Relaxed structures: Fm-3m NaH(100) on P-3m1 BaMg2Bi2(10-11)

8 cells of NaH(100) on 2 of BaMg2Bi2(10-11), with [001] along [1-210]; the film is strained by +2.1% and −2.7% in the plane and +0.4% along its normal. The learned potential PET-MAD placed the film on the substrate, for up to three pairs of terminations. DFT then relaxed up to 6 Å on each side of the interface, with the rest of the substrate held and the rest of the film rigid, and the same atoms of each slab alone.

The interface (12 Ba, 24 Bi, 64 H, 24 Mg and 64 Na atoms), relaxed in r2SCAN+rVV10:
188
Lattice="4.8605 0 0 0 18.5203 0 0 0 53.76" pbc="T T F"
Mg 2.426 4.896 7.151
Mg 4.857 14.156 7.151
Bi 4.859 6.357 7.441
Bi 2.428 15.617 7.441
Ba 2.429 8.946 7.728
Ba 4.859 18.207 7.728
Bi 2.429 2.222 7.971
Bi 4.859 11.483 7.971
Mg 4.859 3.629 8.872
Mg 2.429 12.89 8.872
Mg 0.001 6.782 10.376
Mg 2.432 16.042 10.376
Bi 2.43 8.273 11.23
Bi 4.86 17.533 11.23
Ba 2.43 1.607 11.512
Ba 0 10.867 11.512
Bi 0 4.191 11.769
Bi 2.43 13.451 11.769
Mg 2.43 5.658 12.595
Mg 0 14.918 12.595
Mg 2.43 8.728 14.179
Mg 0 17.988 14.179
Bi 2.43 0.936 15.005
Bi 0 10.196 15.005
Ba 0 3.52 15.261
Ba 2.43 12.78 15.261
Bi 2.43 6.104 15.518
Bi 0 15.364 15.518
Mg 0 7.572 16.344
Mg 2.43 16.832 16.344
Mg 2.43 1.382 17.928
Mg 0 10.642 17.928
Bi 0 2.849 18.754
Bi 2.43 12.109 18.754
Ba 2.43 5.433 19.011
Ba 0 14.693 19.011
Bi 0 8.017 19.267
Bi 2.43 17.277 19.267
Mg 0 0.225 20.093
Mg 2.43 9.485 20.093
Mg 0 3.295 21.677
Mg 2.43 12.555 21.677
Bi 2.43 4.763 22.503
Bi 0 14.023 22.503
Ba 2.433 16.595 22.702
Ba 0.003 7.315 22.854
Bi 0.004 0.652 22.974
Bi 2.434 9.931 23.062
Mg 2.434 2.127 23.779
Mg 0.005 11.423 23.902
Mg 0.012 14.553 25.369
Mg 2.439 5.224 25.485
Bi 2.442 16.054 26.195
Ba 0.011 18.461 26.359
Bi 0.009 6.623 26.51
Ba 2.443 9.316 26.561
Bi 2.443 2.444 26.673
Bi 0.015 11.923 26.859
Mg 0.014 3.812 27.418
Mg 2.447 13.487 27.37
H 2.455 14.061 29.252
H 0.022 3.438 29.4
H 2.46 9.852 29.53
Na 2.457 17.162 29.478
Na 0.027 14.377 29.557
H 0.026 17.174 29.576
Na 2.458 3.252 29.815
Na 0.032 10.007 29.816
Na 0.033 5.697 29.937
Na 0.031 0.982 29.961
Na 2.466 7.667 30.036
H 2.461 0.915 30.076
H 2.461 5.462 30.133
Na 2.465 12.035 30.098
H 0.035 7.848 30.242
H 0.032 12.218 30.282
Na 0.032 16.997 32.145
H 0.033 14.703 32.215
H 2.463 16.944 32.169
H 0.033 0.843 32.311
Na 2.464 0.792 32.324
Na 2.464 14.657 32.333
H 2.463 3.119 32.353
Na 0.033 3.166 32.439
H 0.034 5.409 32.405
Na 2.464 5.44 32.392
Na 0.036 7.758 32.44
H 2.466 7.756 32.443
H 0.035 10.049 32.45
Na 0.035 12.345 32.425
H 2.465 12.344 32.411
Na 2.465 10.001 32.459
Na 0.035 0.793 34.779
H 2.465 0.793 34.779
H 0.035 3.108 34.779
Na 2.465 3.108 34.779
Na 0.035 5.424 34.779
H 2.465 5.424 34.779
H 0.035 7.739 34.779
Na 2.465 7.739 34.779
Na 0.035 10.054 34.779
H 2.465 10.054 34.779
H 0.035 12.369 34.779
Na 2.465 12.369 34.779
Na 0.035 14.684 34.779
H 2.465 14.684 34.779
H 0.035 16.999 34.779
Na 2.465 16.999 34.779
H 0.035 0.793 37.166
Na 2.465 0.793 37.166
Na 0.035 3.108 37.166
H 2.465 3.108 37.166
H 0.035 5.424 37.166
Na 2.465 5.424 37.166
Na 0.035 7.739 37.166
H 2.465 7.739 37.166
H 0.035 10.054 37.166
Na 2.465 10.054 37.166
Na 0.035 12.369 37.166
H 2.465 12.369 37.166
H 0.035 14.684 37.166
Na 2.465 14.684 37.166
Na 0.035 16.999 37.166
H 2.465 16.999 37.166
Na 0.035 0.793 39.554
H 2.465 0.793 39.554
H 0.035 3.108 39.554
Na 2.465 3.108 39.554
Na 0.035 5.424 39.554
H 2.465 5.424 39.554
H 0.035 7.739 39.554
Na 2.465 7.739 39.554
Na 0.035 10.054 39.554
H 2.465 10.054 39.554
H 0.035 12.369 39.554
Na 2.465 12.369 39.554
Na 0.035 14.684 39.554
H 2.465 14.684 39.554
H 0.035 16.999 39.554
Na 2.465 16.999 39.554
H 0.035 0.793 41.942
Na 2.465 0.793 41.942
Na 0.035 3.108 41.942
H 2.465 3.108 41.942
H 0.035 5.424 41.942
Na 2.465 5.424 41.942
Na 0.035 7.739 41.942
H 2.465 7.739 41.942
H 0.035 10.054 41.942
Na 2.465 10.054 41.942
Na 0.035 12.369 41.942
H 2.465 12.369 41.942
H 0.035 14.684 41.942
Na 2.465 14.684 41.942
Na 0.035 16.999 41.942
H 2.465 16.999 41.942
Na 0.044 0.799 44.321
H 2.464 0.8 44.315
H 0.034 3.115 44.315
Na 2.474 3.114 44.321
Na 0.044 5.429 44.321
H 2.464 5.43 44.315
H 0.034 7.745 44.315
Na 2.474 7.744 44.321
Na 0.044 10.059 44.321
H 2.464 10.06 44.315
H 0.034 12.375 44.315
Na 2.474 12.374 44.321
Na 0.044 14.689 44.321
H 2.464 14.69 44.315
H 0.034 17.005 44.315
Na 2.474 17.004 44.321
H 0.029 0.793 46.715
Na 2.465 0.793 46.695
Na 0.034 3.108 46.695
H 2.46 3.108 46.715
H 0.029 5.423 46.715
Na 2.465 5.423 46.695
Na 0.034 7.738 46.695
H 2.46 7.738 46.715
H 0.029 10.053 46.715
Na 2.465 10.053 46.695
Na 0.034 12.368 46.695
H 2.46 12.368 46.715
H 0.029 14.683 46.715
Na 2.465 14.683 46.695
Na 0.034 16.998 46.695
H 2.46 16.998 46.715

The strained slab of Fm-3m NaH(100) alone (64 H and 64 Na atoms), relaxed in r2SCAN+rVV10:
128
Lattice="4.8605 0 0 0 18.5203 0 0 0 30.24" pbc="T T F"
Na 0.048 0.798 6.787
H 2.473 0.799 6.774
H 0.041 3.113 6.781
Na 2.478 3.117 6.8
Na 0.048 5.422 6.782
H 2.469 5.423 6.769
H 0.039 7.739 6.768
Na 2.476 7.74 6.789
Na 0.045 10.056 6.791
H 2.471 10.055 6.777
H 0.043 12.372 6.773
Na 2.484 12.374 6.791
Na 0.051 14.688 6.795
H 2.474 14.688 6.779
H 0.042 17.004 6.779
Na 2.483 17.003 6.793
H 0.043 0.801 9.173
Na 2.477 0.8 9.169
Na 0.047 3.113 9.171
H 2.472 3.116 9.174
H 0.043 5.43 9.169
Na 2.474 5.427 9.167
Na 0.044 7.74 9.167
H 2.474 7.742 9.171
H 0.043 10.059 9.169
Na 2.477 10.055 9.169
Na 0.049 12.37 9.168
H 2.474 12.374 9.173
H 0.044 14.689 9.171
Na 2.478 14.688 9.171
Na 0.048 17.005 9.169
H 2.474 17.005 9.172
Na 0.048 0.797 11.536
H 2.478 0.797 11.536
H 0.048 3.112 11.536
Na 2.478 3.112 11.536
Na 0.048 5.428 11.536
H 2.478 5.428 11.536
H 0.048 7.743 11.536
Na 2.478 7.743 11.536
Na 0.048 10.058 11.536
H 2.478 10.058 11.536
H 0.048 12.373 11.536
Na 2.478 12.373 11.536
Na 0.048 14.688 11.536
H 2.478 14.688 11.536
H 0.048 17.003 11.536
Na 2.478 17.003 11.536
H 0.048 0.797 13.923
Na 2.478 0.797 13.923
Na 0.048 3.112 13.923
H 2.478 3.112 13.923
H 0.048 5.428 13.923
Na 2.478 5.428 13.923
Na 0.048 7.743 13.923
H 2.478 7.743 13.923
H 0.048 10.058 13.923
Na 2.478 10.058 13.923
Na 0.048 12.373 13.923
H 2.478 12.373 13.923
H 0.048 14.688 13.923
Na 2.478 14.688 13.923
Na 0.048 17.003 13.923
H 2.478 17.003 13.923
Na 0.048 0.797 16.311
H 2.478 0.797 16.311
H 0.048 3.112 16.311
Na 2.478 3.112 16.311
Na 0.048 5.428 16.311
H 2.478 5.428 16.311
H 0.048 7.743 16.311
Na 2.478 7.743 16.311
Na 0.048 10.058 16.311
H 2.478 10.058 16.311
H 0.048 12.373 16.311
Na 2.478 12.373 16.311
Na 0.048 14.688 16.311
H 2.478 14.688 16.311
H 0.048 17.003 16.311
Na 2.478 17.003 16.311
H 0.048 0.797 18.699
Na 2.478 0.797 18.699
Na 0.048 3.112 18.699
H 2.478 3.112 18.699
H 0.048 5.428 18.699
Na 2.478 5.428 18.699
Na 0.048 7.743 18.699
H 2.478 7.743 18.699
H 0.048 10.058 18.699
Na 2.478 10.058 18.699
Na 0.048 12.373 18.699
H 2.478 12.373 18.699
H 0.048 14.688 18.699
Na 2.478 14.688 18.699
Na 0.048 17.003 18.699
H 2.478 17.003 18.699
Na 0.057 0.803 21.077
H 2.477 0.804 21.072
H 0.047 3.119 21.072
Na 2.487 3.118 21.077
Na 0.057 5.433 21.077
H 2.477 5.434 21.072
H 0.047 7.749 21.072
Na 2.487 7.748 21.077
Na 0.057 10.063 21.077
H 2.477 10.064 21.072
H 0.047 12.379 21.072
Na 2.487 12.378 21.077
Na 0.057 14.693 21.077
H 2.477 14.694 21.072
H 0.047 17.009 21.072
Na 2.487 17.008 21.077
H 0.042 0.797 23.472
Na 2.478 0.797 23.452
Na 0.047 3.112 23.452
H 2.473 3.112 23.472
H 0.042 5.427 23.472
Na 2.478 5.427 23.452
Na 0.047 7.742 23.452
H 2.473 7.742 23.472
H 0.042 10.057 23.472
Na 2.478 10.057 23.452
Na 0.047 12.372 23.452
H 2.473 12.372 23.472
H 0.042 14.687 23.472
Na 2.478 14.687 23.452
Na 0.047 17.002 23.452
H 2.473 17.002 23.472
